Relaxed structures from a DFT study of an O vacancy near the interface of Hf0.5Zr0.5O2/SiO2 on Si(001)

They can include metastable forms and reference structures, such as a clean host or a free molecule. Learned potentials proposed many of the starting structures, and made any amorphous part.

A periodic cell (H8Hf34O259Si244Zr32, charge +2), relaxed in HSE06:
577
Lattice="10.8885 10.8885 0 -10.8885 10.8885 0 1.0861 -0.355 38.0228" pbc="T T T"
O -7.842 8.254 0.003
O -7.989 13.608 0.141
O -2.542 8.074 0.237
O 2.88 13.59 0.248
Si -1.348 20.069 0.228
Si -1.412 9.238 0.309
Si -6.848 14.764 0.282
Si 1.626 1.741 0.406
Si 2.013 7.045 0.381
Si 4.122 9.382 0.45
Si 4.074 14.697 0.353
Si 2.054 17.916 0.399
Si -3.682 6.955 0.521
Si -6.746 9.383 0.46
Si -1.703 3.528 0.637
Si 1.659 12.556 0.553
Si 7.526 12.62 0.587
Si -3.755 17.772 0.649
Si -3.392 12.656 0.686
Si -1.691 14.381 0.801
Si 0.263 8.126 1.578
Si -8.044 10.943 1.621
Si 0.282 18.991 1.575
Si 3.023 5.447 1.729
Si 8.472 10.793 1.701
Si 2.876 10.894 1.719
Si 5.711 13.615 1.705
Si -5.228 13.68 1.7
Si -2.57 5.352 1.807
Si -5.232 8.177 1.785
Si 5.654 8.239 1.819
Si -2.394 10.861 1.769
Si 3.058 16.32 1.75
Si 0.123 2.732 1.86
Si -2.571 16.223 1.918
Si 0.15 13.588 1.98
Si -1.09 6.759 3.009
Si -9.335 9.527 3.007
Si 4.31 12.241 3.042
Si -6.617 12.257 3.002
Si -1.09 17.678 3.046
Si 1.568 4.134 3.087
Si 4.361 6.765 3.144
Si -3.84 9.539 3.095
Si 1.544 9.489 3.052
Si 7.067 9.556 3.135
Si 1.599 15.029 3.124
Si -1.08 1.222 3.162
Si -3.936 4.075 3.181
Si -6.524 6.779 3.153
Si -3.979 14.952 3.241
Si -1.09 12.116 3.264
Si -2.509 2.658 4.426
Si -2.463 8.128 4.397
Si -7.959 8.172 4.396
Si 2.939 8.156 4.418
Si -5.25 10.901 4.402
Si -7.954 13.611 4.401
Si 2.96 13.606 4.428
Si -2.458 19.03 4.436
Si 0.224 5.462 4.456
Si -10.613 10.809 4.509
Si 5.652 10.904 4.45
Si -2.524 13.554 4.482
Si 0.236 16.357 4.476
Si -5.223 5.437 4.555
Si 0.279 10.785 4.555
Si -5.243 16.34 4.587
Si -1.136 4.05 5.775
Si 4.251 4.057 5.833
Si -3.813 6.804 5.824
Si 1.585 6.809 5.8
Si -6.591 9.525 5.774
Si -1.139 9.45 5.833
Si 4.304 9.513 5.796
Si -9.272 12.24 5.803
Si -3.901 12.22 5.812
Si 1.626 12.233 5.818
Si 7.02 12.239 5.813
Si -1.142 14.957 5.797
Si 4.283 14.951 5.837
Si -3.82 17.7 5.847
Si 1.588 17.725 5.801
Si -1.121 20.375 5.832
Si 0.229 2.705 7.149
Si -5.212 8.169 7.145
Si -2.513 10.854 7.133
Si 8.392 10.873 7.144
Si -2.476 5.412 7.172
Si 2.918 5.446 7.164
Si 0.228 8.121 7.19
Si 5.679 8.172 7.173
Si -7.924 10.886 7.172
Si 2.972 10.883 7.188
Si -5.242 13.596 7.159
Si 0.232 13.596 7.151
Si 5.668 13.601 7.167
Si -2.478 16.312 7.19
Si 2.932 16.348 7.15
Si 0.233 19.031 7.192
Si -1.15 1.35 8.503
Si -3.864 4.066 8.522
Si 1.57 4.09 8.512
Si -6.575 6.797 8.506
Si 4.306 6.786 8.51
Si -9.296 9.518 8.52
Si -3.851 9.521 8.515
Si 1.588 9.502 8.514
Si 7.053 9.533 8.52
Si -6.565 12.245 8.537
Si -1.159 12.227 8.483
Si 4.341 12.247 8.54
Si -3.879 14.947 8.51
Si 1.582 14.99 8.496
Si -1.127 6.77 8.55
Si -1.124 17.679 8.55
Si 0.184 10.846 9.831
Si 11.078 10.855 9.85
Si 2.977 13.662 9.839
Si 2.967 2.761 9.851
Si -5.218 5.435 9.874
Si 0.225 5.417 9.907
Si 5.663 5.424 9.872
Si -7.914 8.17 9.874
Si -2.507 8.153 9.882
Si 2.968 8.16 9.874
Si 8.391 8.164 9.889
Si -5.182 10.891 9.879
Si 5.721 10.896 9.885
Si -2.529 13.572 9.857
Si 8.37 13.585 9.88
Si 0.234 16.316 9.891
Si 1.579 1.365 11.094
Si 1.583 12.251 11.057
Si -1.187 4.075 11.224
Si -3.883 6.808 11.234
Si 1.6 6.801 11.23
Si 7.008 6.801 11.214
Si -6.516 9.523 11.217
Si 4.382 9.511 11.199
Si -1.188 14.957 11.18
Si 1.604 17.698 11.223
Si 4.331 4.083 11.277
Si -1.17 9.518 11.264
Si 9.726 9.525 11.277
Si -3.849 12.225 11.291
Si 7.047 12.234 11.302
Si 4.336 14.982 11.276
Si -7.905 10.961 12.421
Si 3 10.967 12.38
Si 0.186 13.524 12.403
Si 0.192 2.642 12.451
Si -2.53 5.468 12.594
Si 2.983 5.493 12.61
Si -5.187 8.173 12.649
Si 0.233 8.161 12.579
Si 5.706 8.156 12.633
Si -2.526 16.339 12.554
Si 2.988 16.398 12.606
Si 0.239 19.048 12.585
Si -2.544 10.829 12.698
Si 8.349 10.836 12.707
Si -5.196 13.598 12.659
Si 5.697 13.611 12.664
Si 1.546 4.035 13.722
Si 1.7 9.598 13.705
Si 1.537 14.916 13.666
Si -9.208 9.591 13.758
Si -6.594 12.196 13.943
Si -1.082 12.2 13.903
Si 4.298 12.189 13.921
Si 9.799 12.201 13.937
Si -1.147 17.689 13.921
Si -1.139 6.825 13.957
Si 4.285 6.885 14.043
Si -3.846 15.001 13.995
Si 7.024 15.015 14.027
Si -6.624 6.919 14.058
Si 7.017 9.463 14.147
Si -3.865 9.472 14.169
Si 2.629 13.403 15.026
Si 0.067 16.052 15.039
Si 2.631 2.507 15.078
Si 0.063 5.18 15.078
Si 0.592 11.068 15.116
Si 0.571 0.173 15.171
Si -2.148 2.975 15.175
Si 3.303 8.745 15.168
Si -7.591 8.777 15.232
Si -5.772 10.398 15.242
Si 5.108 10.382 15.221
Si -2.139 13.852 15.157
Si 5.888 5.728 15.312
Si -5.017 5.773 15.319
Si 8.246 7.829 15.451
Si -2.629 7.851 15.505
O 1.576 1.38 15.604
O 1.581 12.279 15.59
O -1.036 4.086 15.669
O -1.017 14.953 15.654
O 7.074 6.747 15.78
O -3.804 6.76 15.779
H 0.873 16.675 16.111
H 0.835 5.796 16.179
O 3.054 14.281 16.329
O 3.035 3.309 16.431
O 0.322 10.204 16.488
O -2.732 13.103 16.482
O 8.176 13.106 16.505
O 2.495 8.583 16.617
H -5.494 10.823 16.644
H 5.378 10.799 16.626
O 0.334 21.137 16.578
O 5.189 5.288 16.715
O 5.134 16.315 16.73
O 2.528 19.564 16.711
O -1.961 18.998 16.929
O -1.995 8.106 17.014
Si 1.303 9.321 17.445
Si 1.306 20.255 17.547
Si 2.598 14.304 17.875
O 6.488 14.465 17.917
O -0.836 16.808 17.915
Si 2.563 3.379 17.972
Si -2.996 13.57 18
Si 7.869 13.63 17.997
O -4.432 14.316 18.027
O 1.079 14.889 18.039
O 1.06 4.015 18.101
O -0.872 5.944 18.056
Si -5.571 15.457 18.14
Si 5.318 15.553 18.127
Si -1.08 7.537 18.239
O 0.371 8.241 18.195
Si -1.077 18.391 18.152
O 0.36 19.124 18.209
O 2.67 12.794 18.411
O -1.665 3.497 18.506
O -1.661 14.386 18.466
O 2.599 1.905 18.607
O 3.819 4.18 18.645
O 2.005 10.248 18.563
O 3.826 15.096 18.604
Si -0.38 15.4 18.577
Si -0.394 4.516 18.67
O -8.937 10.258 18.735
O -3.226 12.3 18.942
O 7.476 12.399 18.933
O 5.92 5.527 19.305
O -4.969 5.587 19.32
Si 2.085 11.646 19.351
Si -8.874 11.649 19.562
O -1.845 18.579 19.596
O -1.751 7.841 19.718
O 0.586 12.143 19.775
O 0.507 1.235 19.953
O -4.136 10.057 19.976
O 6.629 10.126 19.957
Si 7.477 11.49 20.246
O -0.186 15.65 20.158
O -0.178 4.736 20.25
Si -3.244 11.395 20.259
O 9.049 11.174 20.532
O -1.665 11.067 20.559
O 2.993 11.477 20.667
Si -4.525 5.218 20.831
Si -4.575 16.077 20.83
O -8.011 11.51 20.916
Si -0.37 11.889 21.027
Si -0.562 1.046 21.12
O -3.076 4.596 21.131
O -3.109 15.49 21.16
Si -1.644 18.863 21.178
Si -1.659 8.045 21.326
Hf -4.881 8.805 21.28
Hf 5.997 8.818 21.26
O -4.555 6.686 21.538
O 6.27 6.657 21.526
O -5.636 15.04 21.515
O 5.279 15.058 21.467
O -0.493 19.859 21.518
O -3.756 12.118 21.601
O 6.967 12.218 21.588
O 3.273 16.699 21.675
O 3.255 5.761 21.797
Zr -1.177 15.323 21.755
Zr -1.181 4.486 21.858
O -6.742 8.286 21.931
O 7.865 8.501 21.947
O -0.561 9.016 21.883
O -0.782 13.26 21.866
O -0.886 2.436 21.951
O 4.179 8.263 21.973
O -1.551 6.617 22.136
O -3.055 8.577 22.072
O 2.801 14.101 22.079
O -1.472 17.483 22.092
Si 3.869 15.288 22.179
O 1.544 18.591 22.175
O 2.799 3.19 22.282
Si 3.886 4.368 22.32
O 1.633 7.791 22.254
O 0.502 11.246 22.257
O 10.934 11.178 22.426
Si 3.02 18.113 22.393
Si 3.075 7.205 22.478
O 5.51 10.238 22.551
O -5.433 10.272 22.557
Hf 2.992 12 22.551
Hf -7.806 11.971 22.823
O 0.388 15.645 23.077
Zr 0.675 20.155 23.099
O 0.364 4.834 23.218
Zr 0.81 9.304 23.243
O -8.328 9.99 23.3
Zr -3.321 17.502 23.257
Zr -3.323 6.661 23.378
O 2.75 10.145 23.456
Hf -4.307 11.775 23.474
Hf 6.538 11.813 23.48
O -5.998 12.85 23.508
O 4.652 12.656 23.594
O 1.508 1.826 23.781
O 1.658 12.778 23.811
O 3.838 15.47 23.846
O -4.46 5.045 23.891
Hf -0.384 12.503 23.933
O -2.029 15.75 23.871
Hf -0.534 1.545 24.043
O 3.873 4.545 23.991
O -2.063 4.929 24.007
O -2.428 12.869 23.988
O 8.352 12.951 24.027
O -4.419 15.941 23.954
O 3.401 7.16 24.122
O -5.031 7.63 24.114
O 5.923 7.611 24.143
Zr -6.438 9.221 24.113
O 3.339 18.108 24.06
Hf 1.788 3.835 24.25
Zr 4.572 9.252 24.191
Hf 1.845 14.779 24.181
Zr -0.43 16.984 24.533
O 6.6 10.192 24.725
O -0.166 10.704 24.736
O -2.189 18.32 24.72
O 0.542 18.807 24.651
Zr -0.472 6.083 24.78
O -2.176 7.484 24.835
O 0.596 7.902 24.786
O -4.651 10.213 24.879
O 10.451 10.62 24.855
O -7.194 11.317 25.037
Zr -3.324 14.501 25.009
Hf 4.99 16.847 25.045
Hf 5.036 5.985 25.094
Zr 7.471 14.574 25.089
O 0.052 3.076 25.339
O 0.108 13.975 25.285
O 1.382 16.462 25.317
O 1.377 5.499 25.512
O 4.385 10.976 25.544
O -4.316 12.645 25.465
O 6.468 12.683 25.479
Zr -6.359 13.2 25.659
Zr 4.444 13.174 25.739
O 2.65 14.027 25.949
O 2.666 3.012 25.96
O 3.583 8.733 25.989
O -7.235 8.856 25.994
O 5.497 14.956 26.013
Hf 2.1 18.284 26.002
Hf 2.124 7.327 26.143
O -5.228 14.983 26.077
O -4.217 6.335 26.384
O -2.156 9.787 26.505
O -1.002 16.941 26.459
O 6.589 6.511 26.582
O 3.705 17.041 26.574
O -1.12 6.029 26.66
O 3.818 6.119 26.695
Hf 8.388 7.545 26.713
Zr -3.923 10.682 26.692
Zr 6.487 10.843 26.652
Hf -2.566 7.628 26.837
O 8.269 9.659 26.795
Hf -0.221 10.472 26.809
O 1.34 0.779 26.923
Hf 10.295 10.325 26.873
Zr -7.918 10.589 26.854
O 1.644 11.659 26.913
O -2.832 14.703 26.902
O 1.267 20.087 26.864
O -2.983 3.821 26.998
O 1.346 9.138 27.056
O 9.803 12.29 27.136
O -0.87 12.372 27.083
Hf 0.848 2.699 27.23
Zr 3.214 10.355 27.165
Hf 0.991 13.576 27.204
O -6.271 11.989 27.335
O 4.562 12.208 27.544
O -4.307 8.927 27.596
O 5.398 9.495 27.725
O -0.812 18.997 27.807
Zr -4.26 15.808 27.925
Zr -4.42 5.065 27.995
O 1.643 17.674 27.971
O -0.921 7.941 28.103
O -3.637 12.069 28.134
O 1.855 6.871 28.163
O 7.123 12.12 28.17
O -0.574 3.916 28.259
O -0.495 14.87 28.275
O 2.205 3.772 28.374
Hf -1.978 13.408 28.396
Hf 8.755 13.395 28.429
O 2.192 14.719 28.4
Hf -0.627 16.886 28.502
O -2.614 17.06 28.491
O 4.915 3.966 28.629
Zr 3.326 5.393 28.564
O -2.877 6.261 28.641
O 4.839 14.871 28.635
Zr 3.351 16.412 28.565
Hf -0.95 5.876 28.827
O -8.017 9.672 28.804
O -5.745 6.614 28.902
O -0.286 10.372 28.875
O 10.596 10.346 28.961
Zr 0.922 19.528 28.951
Zr 0.776 8.539 29.107
O 2.784 9.832 29.146
Zr -5.354 12.716 29.218
Zr 5.516 12.944 29.297
O -3.602 14.328 29.34
O 0.847 1.914 29.424
Hf -5.164 8.53 29.422
O 0.812 12.83 29.429
O 7.22 14.4 29.502
Hf 5.692 8.886 29.595
O 5.401 6.647 29.744
O -5.573 10.628 29.659
O -7.265 12.442 29.881
O 7.574 8.887 30.023
O 5.364 10.904 30.032
O 3.601 12.655 30.035
O 0.182 18.002 30.076
O 0.082 6.974 30.23
Hf 2.272 3 30.31
O -1.753 12.756 30.274
O 9.183 12.781 30.318
Hf 2.168 14.015 30.338
O 2.707 5.158 30.4
O 2.706 16.128 30.424
O -3.603 8.507 30.506
Hf -7.466 10.425 30.556
Zr -0.117 11.425 30.627
Zr 10.81 11.456 30.63
O -1.398 4.672 30.833
Hf 3.496 10.709 30.766
O 1.187 20.385 30.861
O -6.489 8.655 30.967
O 0.695 9.434 30.992
O 4.404 8.886 31.149
O -5.113 13.281 31.276
O -1.501 15.474 31.318
Si 5.768 6.261 31.351
O 5.786 13.515 31.398
Zr -3.084 14.209 31.355
Zr 7.851 14.178 31.512
O -4.317 15.804 31.537
Si 7.833 8.58 31.612
O 1.924 0.991 31.689
O 1.778 11.916 31.73
O 0.993 3.745 31.765
O 0.987 14.694 31.913
O -1.599 18.957 31.937
O 6.632 7.519 31.966
O 3.507 3.516 32.058
Si -0.382 4.544 32.07
Si -3.291 8.628 32.083
O 3.458 14.435 32.144
Hf 0.365 18.896 32.104
O -3.822 5.032 32.194
O 4.438 6.3 32.317
O -1.884 7.958 32.34
Hf 0.085 7.954 32.258
O 9.847 10.994 32.322
O 2.446 18.251 32.329
O 2.15 7.389 32.358
O 7.448 9.924 32.429
O -1.065 11.106 32.361
Si -0.339 15.495 32.404
Zr 2.414 5.318 32.463
O -3.484 10.152 32.587
Si -6.089 13.59 32.561
Si 4.732 13.596 32.623
Zr 2.515 16.23 32.564
O 0.234 5.877 32.72
O 7.789 12.6 32.698
O 0.364 16.924 32.703
O -7.695 9.965 32.777
O -3 12.846 32.769
O -4.481 7.743 32.861
O 2.923 10.004 32.853
O 4.068 12.116 32.921
Hf -6.769 8.108 33.022
Hf 3.773 8.152 33.016
Si 8.381 11.135 32.997
O -6.688 12.155 33.029
O 4.717 16.942 33.003
Si -2.477 11.353 33.087
Si -8.167 11.483 33.082
Si 2.527 11.538 33.146
O -1.159 3.624 33.188
Si -4.531 6.06 33.183
O -0.871 14.832 33.767
O -5.482 14.327 33.886
O 0.363 19.823 33.902
O 0.199 8.81 34.044
O 5.36 14.227 33.985
O 1.89 0.883 34.4
O 2.554 5.314 34.42
O 1.774 11.835 34.492
O 2.442 16.249 34.518
O -3.736 5.971 34.602
O 8.288 10.966 34.622
O -2.477 11.285 34.71
Si -0.906 3.486 34.842
O 3.456 7.685 34.913
O 3.58 18.617 34.907
O 0.642 2.995 35.184
Si -0.694 14.555 35.344
O -1.405 18.473 35.316
O 3.502 2.63 35.421
O -1.318 4.941 35.391
O -1.636 7.497 35.385
O 8.842 13.387 35.373
Si -5.762 13.829 35.431
Si 0.048 19.285 35.357
Si 1.974 2.047 35.536
Si 2.477 6.514 35.506
Si -0.146 8.173 35.472
O 3.546 13.355 35.544
Si 5.149 13.672 35.516
Si 2.575 17.496 35.531
Si -2.441 6.112 35.587
O 6.251 12.466 35.591
O -4.594 12.685 35.612
O 0.78 13.892 35.614
O 0.955 7.015 35.728
Si 7.855 12.131 35.652
Si 2.018 12.841 35.747
O -1.999 13.689 35.738
Si -2.989 12.383 35.776
O 1.127 18.179 35.801
O -0.802 16.012 36.083
Si -1.606 17.347 36.424
O -0.051 9.209 36.743
O -5.485 14.809 36.714
O -0.046 20.239 36.705
O 5.484 14.652 36.773
O 1.896 1.322 36.983
O 2.861 5.943 36.975
O 2.911 16.847 36.98
O -3.06 6.029 37.083
O 1.982 11.997 37.123
O -3.043 16.985 37.094
O -2.756 11.747 37.232
O 8.171 11.653 37.151
H -0.161 3.582 37.318
H -5.014 9.584 37.265
H 5.861 9.606 37.27
H -0.035 14.43 37.544
O -1.246 18.251 37.914
O 4.151 7.876 38.004
